Relaxed structures from a DFT study of gaseous IrH2; name: iridium dihydride

They can include metastable forms and fragments. An ion may have rearranged or come apart. Learned potentials proposed many of the starting structures.

The neutral form of IrH2 (2 H and 1 Ir atoms, doublet), relaxed in ωB97X-D3(BJ):
3
pbc="F F F"
Ir -0.45 0.415 -0.387
H -0.384 -1.087 -0.04
H 0.835 0.672 0.427

The cation of IrH2 (2 H and 1 Ir atoms, charge +1, triplet), relaxed in ωB97X-D3(BJ):
3
pbc="F F F"
Ir 0.342 -0.323 0.72
H -0.746 -0.455 -0.364
H 0.404 0.779 -0.357

The anion of IrH2 (2 H and 1 Ir atoms, charge -1, singlet), relaxed in ωB97X-D3(BJ):
3
pbc="F F F"
Ir -0.437 0.41 -0.396
H -0.418 -1.098 -0.025
H 0.855 0.688 0.421
